Relaxed crystal structures

LuPt (Pnma), relaxed in r2SCAN:
{"group": "Pnma", "cell": {"a": 6.849, "b": 4.417, "c": 5.472}, "sites": [["Lu", "4c", 0.1814, 0.25, 0.1414], ["Pt", "4c", 0.0434, 0.25, 0.6564]]}

Lu3Ir7B2 (R-3m), relaxed in r2SCAN:
{"group": "R-3m", "cell": {"a": 5.344, "c": 22.289}, "sites": [["Lu", "3a", 0, 0, 0], ["Lu", "6c", 0, 0, 0.1436], ["Ir", "3b", 0, 0, 0.5], ["B", "6c", 0, 0, 0.3361], ["Ir", "18h", 0.5009, 0.4991, 0.07]]}

Lu3Ir7B2 (R-3m), relaxed in PBE:
{"group": "R-3m", "cell": {"a": 5.376, "c": 22.435}, "sites": [["Lu", "3a", 0, 0, 0], ["Lu", "6c", 0, 0, 0.1437], ["Ir", "3b", 0, 0, 0.5], ["B", "6c", 0, 0, 0.3361], ["Ir", "18h", 0.5009, 0.4991, 0.0698]]}

Lu2Os3Ir (P63/mmc), relaxed in r2SCAN:
{"group": "P6_3/mmc", "cell": {"a": 5.192, "c": 8.89}, "sites": [["Lu", "4f", "1/3", "2/3", 0.0686], ["Ir", "2a", 0, 0, 0], ["Os", "6h", 0.8287, 0.6574, 0.25]]}

LuTaIr2 (Fm-3m), relaxed in r2SCAN:
{"group": "Fm-3m", "cell": {"a": 6.515}, "sites": [["Lu", "4a", 0, 0, 0], ["Ta", "4b", 0.5, 0.5, 0.5], ["Ir", "8c", 0.25, 0.25, 0.25]]}

LuTaIr2 (I4/mmm), no spin, relaxed in r2SCAN:
{"group": "I4/mmm", "cell": {"a": 4.335, "c": 7.287}, "sites": [["Lu", "2a", 0, 0, 0], ["Ta", "2b", 0, 0, 0.5], ["Ir", "4d", 0, 0.5, 0.25]]}

Lu5Os3Ir8B2 (P-6m2), relaxed in r2SCAN:
{"group": "P-6m2", "cell": {"a": 5.306, "c": 11.786}, "sites": [["Lu", "1a", 0, 0, 0], ["B", "1c", "1/3", "2/3", 0], ["B", "1e", "2/3", "1/3", 0], ["Ir", "6n", 0.5003, 0.4997, 0.1324], ["Lu", "2g", 0, 0, 0.2639], ["Ir", "2h", "1/3", "2/3", 0.3199], ["Lu", "2i", "2/3", "1/3", 0.3608], ["Os", "3k", 0.1596, 0.8404, 0.5]]}

Lu3Ir7B2 (I4/mmm), relaxed in r2SCAN:
{"group": "I4/mmm", "cell": {"a": 4.147, "c": 22.226}, "sites": [["Lu", "2b", 0, 0, 0.5], ["Lu", "4e", 0, 0, 0.3103], ["B", "4e", 0, 0, 0.0956], ["Ir", "2a", 0, 0, 0], ["Ir", "8g", 0, 0.5, 0.0924], ["Ir", "4e", 0, 0, 0.1862]]}

Lu3Ir7CuB2 (C2), no spin, relaxed in r2SCAN:
{"group": "C2", "cell": {"a": 9.726, "b": 5.329, "c": 8.484, "beta": 118.07}, "sites": [["Lu", "2a", 0, 0, 0], ["Lu", "4c", 0.1965, 0.9672, 0.3904], ["Ir", "2b", 0, 0.512, 0.5], ["Ir", "4c", 0.0906, 0.4836, 0.2128], ["Ir", "4c", 0.1592, 0.7526, 0.8071], ["Ir", "4c", 0.1676, 0.2454, 0.8107], ["Cu", "2b", 0, 0.0234, 0.5], ["B", "4c", 0.1518, 0.4972, 0.9995]]}

Lu5Os3Ir8B2 (P3m1), relaxed in r2SCAN:
{"group": "P3m1", "cell": {"a": 5.309, "c": 11.782}, "sites": [["Lu", "1a", 0, 0, 0], ["B", "1b", "1/3", "2/3", 0.0014], ["B", "1c", "2/3", "1/3", -0.0046], ["Os", "3d", 0.5031, 0.4969, 0.1363], ["Ir", "3d", 0.4988, 0.5012, 0.8661], ["Lu", "1a", 0, 0, 0.2682], ["Lu", "1a", 0, 0, 0.7347], ["Ir", "1b", "1/3", "2/3", 0.3172], ["Ir", "1b", "1/3", "2/3", 0.678], ["Lu", "1c", "2/3", "1/3", 0.3677], ["Lu", "1c", "2/3", "1/3", 0.641], ["Ir", "3d", 0.1623, 0.8377, 0.5002]]}

Lu5Os3Ir8B2 (Amm2), no spin, relaxed in r2SCAN:
{"group": "Amm2", "cell": {"a": 11.596, "b": 5.355, "c": 9.253}, "sites": [["Lu", "2a", 0, 0, 0], ["Lu", "4c", 0.267, 0, 0.0018], ["Lu", "4c", 0.361, 0, 0.335], ["Os", "2b", 0.5, 0, 0.8297], ["Os", "4c", 0.3221, 0, 0.6756], ["Ir", "4c", 0.135, 0, 0.4996], ["Ir", "4e", 0.5, 0.2396, 0.0724], ["Ir", "8f", 0.1343, 0.2497, 0.2498], ["B", "2a", 0, 0, 0.3378], ["B", "2a", 0, 0, 0.6666]]}

Lu5Os3Ir8B2 (Amm2), relaxed in r2SCAN:
{"group": "Amm2", "cell": {"a": 11.596, "b": 5.355, "c": 9.253}, "sites": [["Lu", "2a", 0, 0, 0], ["Lu", "4c", 0.267, 0, 0.0017], ["Lu", "4c", 0.361, 0, 0.335], ["Os", "2b", 0.5, 0, 0.8296], ["Os", "4c", 0.3221, 0, 0.6756], ["Ir", "4c", 0.135, 0, 0.4996], ["Ir", "4e", 0.5, 0.2396, 0.0723], ["Ir", "8f", 0.1343, 0.2497, 0.2498], ["B", "2a", 0, 0, 0.3377], ["B", "2a", 0, 0, 0.6665]]}

Lu3Co2Ir5B2 (Cm), relaxed in r2SCAN:
{"group": "Cm", "cell": {"a": 9.095, "b": 5.451, "c": 7.724, "beta": 112.3}, "sites": [["Lu", "2a", 0, 0, 0], ["Lu", "2a", 0.1437, 0, 0.4292], ["Lu", "2a", 0.2912, 0, 0.8631], ["Co", "2a", 0.6495, 0, 0.9258], ["Co", "2a", 0.7119, 0, 0.6444], ["Ir", "2a", 0.5779, 0, 0.225], ["Ir", "4b", 0.3245, 0.2509, 0.2156], ["Ir", "4b", 0.4622, 0.2503, 0.6441], ["B", "2a", 0.4753, 0, 0.4322], ["B", "2a", 0.8134, 0, 0.4331]]}

Lu5Os3Ir8B2 (C2/m), no spin, relaxed in r2SCAN:
{"group": "C2/m", "cell": {"a": 9.272, "b": 5.363, "c": 12.062, "beta": 106.3}, "sites": [["Lu", "2a", 0, 0, 0], ["Lu", "4i", 0.0978, 0, 0.2736], ["Lu", "4i", 0.4609, 0, 0.3621], ["Os", "2c", 0, 0, 0.5], ["Os", "4i", 0.2141, 0, 0.6792], ["Ir", "4f", 0.25, 0.25, 0.5], ["Ir", "4i", 0.4518, 0, 0.8634], ["Ir", "8j", 0.2019, 0.252, 0.8653], ["B", "4i", 0.3345, 0, 0.996]]}
